Relaxed structures from a DFT study of the etch step HCl(g) → Cl (on 1 In) + H (on 1 O) (HCl splitting its H-Cl bond, starting over In and O) on hydroxylated bixbyite In2O3(111), with 3.4 bridging OH per nm²

They can include metastable forms, forms that only their symmetry keeps from distorting, and reference structures, such as a clean host or a free molecule. Many lattices were held, and may come from another functional. Learned potentials proposed many of the starting structures, and made any amorphous part.

A slab (12 H, 48 In and 78 O atoms), relaxed in r2SCAN+rVV10 with the first 49 atoms held:
138
Lattice="14.3236 0 0 -7.1618 12.4046 0 0 0 25" pbc="T T F"
H 4.276 0.312 6.001
H 11.913 3.546 6
H 5.291 8.563 6
H 0.086 6.326 6.257
H -1.729 9.163 6.256
H 1.632 9.319 6.257
O 4.125 0.157 6.938
O 12.12 3.493 6.937
O 5.232 8.755 6.94
O -0.043 6.332 7.211
O 1.694 9.202 7.211
O -1.659 9.272 7.21
O 3.449 5.996 7.622
O -3.697 6.417 7.621
O 0.241 12.394 7.621
O 8.838 3.029 7.812
O 5.363 3.233 7.812
O 7.277 6.14 7.812
O 10.528 0.131 7.859
O 2.008 3.218 7.858
O 8.942 9.053 7.859
In -1.904 5.331 8.169
In 3.492 8.091 8.17
In -1.595 11.385 8.169
In 3.666 1.933 8.328
In 7.031 1.986 8.265
In 10.812 2.209 8.328
In 9.084 5.096 8.264
In 5.364 5.319 8.264
In 7 8.26 8.328
In -0.003 8.269 8.389
In 1.7 5.216 8.525
In -3.497 8.32 8.525
In 1.79 11.269 8.525
In 0.347 2.245 8.673
In -5.394 10.978 8.673
In 5.04 11.583 8.672
O 1.87 0.644 8.817
O 12.826 1.298 8.816
O 6.782 10.46 8.818
O -0.257 4.351 9.133
O 3.517 10.007 9.134
O -3.268 10.448 9.133
O 5.279 0.783 9.196
O 11.002 4.181 9.196
O 5.197 7.437 9.195
O -1.653 7.294 9.305
O 1.667 7.327 9.305
O -0.021 10.185 9.306
O 7.315 2.245 10.336
O 5.446 4.942 10.335
O 8.715 5.213 10.335
O 10.549 1.842 10.533
O 3.48 2.343 10.533
O 7.448 8.215 10.534
O 1.94 4.88 10.698
O -3.909 8.28 10.699
O 1.96 11.645 10.699
O 0.288 2.018 10.857
O -5.561 11.142 10.858
O 5.265 11.645 10.857
In 2.056 0.874 11.183
In 5.416 1.281 11.213
In 12.533 1.343 11.183
In 10.5 4.05 11.213
In 5.56 7.069 11.213
In 6.888 10.184 11.183
In -0.002 4.137 11.326
In -3.581 10.333 11.325
In 3.574 10.335 11.326
In 7.158 4.133 11.382
In 8.76 1.198 11.481
In 3.817 4.215 11.481
In 1.785 6.927 11.464
In 8.9 6.987 11.481
In -2.059 7.39 11.465
In 0.265 10.488 11.465
O -0.294 6.252 11.789
O 1.889 9.025 11.789
O -1.605 9.528 11.789
O -1.937 3.387 11.965
O 5.191 9.035 11.965
O -3.264 12.383 11.965
O 6.873 0.046 12.151
O 10.841 5.929 12.151
O 3.762 6.425 12.151
O 5.6 3.035 12.399
O 8.889 3.333 12.399
O 6.987 6.032 12.399
O 12.642 0.938 13.335
O 1.65 0.981 13.335
O 7.182 10.48 13.335
O 9.13 0.847 13.488
O 0.263 3.941 13.511
O 3.326 4.069 13.488
O 9.018 7.483 13.489
O -3.885 10.201 13.511
O 3.61 10.662 13.512
O 1.488 6.978 13.83
O -1.866 7.622 13.829
O 0.368 10.204 13.829
In -0.349 6.029 13.98
In 2.108 9.087 13.98
In -1.771 9.687 13.98
In -1.701 3.052 14.135
In 5.362 9.406 14.135
In -3.672 12.345 14.135
In 7.158 12.403 14.237
In 7.329 0.001 14.355
In 3.496 6.051 14.355
In 10.651 6.346 14.355
In 10.834 0.171 14.495
In 1.89 2.931 14.494
In 8.961 2.952 14.479
In 5.234 3.162 14.479
In 7.279 6.285 14.48
In 8.751 9.297 14.494
O -2.007 5.054 14.812
O 3.782 8.14 14.812
O -1.785 11.61 14.812
O 7.051 2.117 14.933
O 8.957 5.048 14.934
O 5.466 5.233 14.934
O 3.673 1.835 15.086
O 10.89 2.264 15.086
O 6.911 8.3 15.086
O 0.024 1.939 15.436
O -5.5 11.408 15.436
O 5.462 11.457 15.436
O 2.165 4.785 15.732
O -4.104 8.131 15.732
O 1.927 11.888 15.734
H -0.118 1.948 16.39
H 5.524 11.331 16.39
H -5.424 11.526 16.39
H 2.376 4.736 16.67
H -4.246 7.975 16.671
H 1.862 12.101 16.67

A slab (1 Cl, 13 H, 48 In and 78 O atoms), relaxed in r2SCAN+rVV10 with the first 49 atoms held:
140
Lattice="14.3236 0 0 -7.1618 12.4046 0 0 0 25" pbc="T T F"
H 4.276 0.312 6.001
H 11.913 3.546 6
H 5.291 8.563 6
H 0.086 6.326 6.257
H -1.729 9.163 6.256
H 1.632 9.319 6.257
O 4.125 0.157 6.938
O 12.12 3.493 6.937
O 5.232 8.755 6.94
O -0.043 6.332 7.211
O 1.694 9.202 7.211
O -1.659 9.272 7.21
O 3.449 5.996 7.622
O -3.697 6.417 7.621
O 0.241 12.394 7.621
O 8.838 3.029 7.812
O 5.363 3.233 7.812
O 7.277 6.14 7.812
O 10.528 0.131 7.859
O 2.008 3.218 7.858
O 8.942 9.053 7.859
In -1.904 5.331 8.169
In 3.492 8.091 8.17
In -1.595 11.385 8.169
In 3.666 1.933 8.328
In 7.031 1.986 8.265
In 10.812 2.209 8.328
In 9.084 5.096 8.264
In 5.364 5.319 8.264
In 7 8.26 8.328
In -0.003 8.269 8.389
In 1.7 5.216 8.525
In -3.497 8.32 8.525
In 1.79 11.269 8.525
In 0.347 2.245 8.673
In -5.394 10.978 8.673
In 5.04 11.583 8.672
O 1.87 0.644 8.817
O 12.826 1.298 8.816
O 6.782 10.46 8.818
O -0.257 4.351 9.133
O 3.517 10.007 9.134
O -3.268 10.448 9.133
O 5.279 0.783 9.196
O 11.002 4.181 9.196
O 5.197 7.437 9.195
O -1.653 7.294 9.305
O 1.667 7.327 9.305
O -0.021 10.185 9.306
O 7.304 2.25 10.332
O 5.435 4.94 10.335
O 8.699 5.21 10.325
O 10.557 1.84 10.517
O 3.479 2.339 10.536
O 7.448 8.216 10.528
O 1.943 4.878 10.694
O -3.903 8.289 10.707
O 1.949 11.645 10.698
O 0.288 2.018 10.851
O -5.54 11.132 10.869
O 5.267 11.644 10.86
In 2.05 0.871 11.161
In 5.413 1.292 11.21
In 12.536 1.342 11.178
In 10.497 4.046 11.207
In 5.555 7.07 11.213
In 6.896 10.18 11.19
In -0.002 4.138 11.322
In 3.569 10.336 11.331
In 8.767 1.21 11.448
In 7.152 4.14 11.383
In -3.554 10.324 11.352
In 3.809 4.219 11.486
In 1.777 6.931 11.468
In 8.898 6.983 11.473
In -2.065 7.376 11.473
In 0.252 10.493 11.468
O -0.286 6.24 11.775
O 1.879 9.034 11.801
O -1.598 9.535 11.843
O -1.937 3.379 11.961
O 5.193 9.038 11.964
O -3.263 12.386 11.978
O 10.808 5.914 12.132
O 6.873 0.069 12.164
O 3.754 6.429 12.155
O 5.592 3.039 12.398
O 8.882 3.322 12.381
O 6.975 6.031 12.398
O 12.653 0.938 13.332
O 1.614 0.997 13.311
O 7.21 10.474 13.34
O 9.216 0.863 13.438
O 0.263 3.941 13.506
O 3.324 4.071 13.497
O 9 7.496 13.467
O 3.612 10.661 13.517
O -3.793 10.228 13.605
O -1.903 7.545 13.73
O 1.468 6.996 13.829
O 0.354 10.267 13.815
In -0.36 6.024 13.984
In 2.087 9.102 13.995
In -1.695 3.054 14.134
In 5.36 9.396 14.133
In -1.717 9.589 14.092
In -3.775 12.372 14.093
In 7.149 12.393 14.24
In 7.458 0.048 14.298
In 3.488 6.061 14.359
In 10.634 6.333 14.356
In 10.88 0.176 14.495
In 1.878 2.95 14.504
In 8.993 2.969 14.465
In 5.237 3.161 14.475
In 7.274 6.292 14.48
In 8.773 9.274 14.53
O -2.014 5.036 14.812
O 3.766 8.146 14.813
O -1.755 11.814 14.835
O 7.081 2.116 14.9
O 8.945 5.042 14.894
O 5.461 5.229 14.931
O 3.66 1.824 15.072
O 10.905 2.262 15.093
O 6.898 8.3 15.076
O 0.033 1.932 15.437
O -5.498 11.423 15.442
O 5.473 11.45 15.442
O 2.154 4.798 15.723
O 1.958 11.909 15.705
O -4.27 7.978 15.765
H -1.781 11.608 15.785
H -3.567 8.336 16.328
H -0.118 1.952 16.39
H 5.537 11.32 16.395
H -5.427 11.551 16.395
Cl -1.462 9.33 16.563
H 2.274 4.805 16.677
H 1.869 12.026 16.656
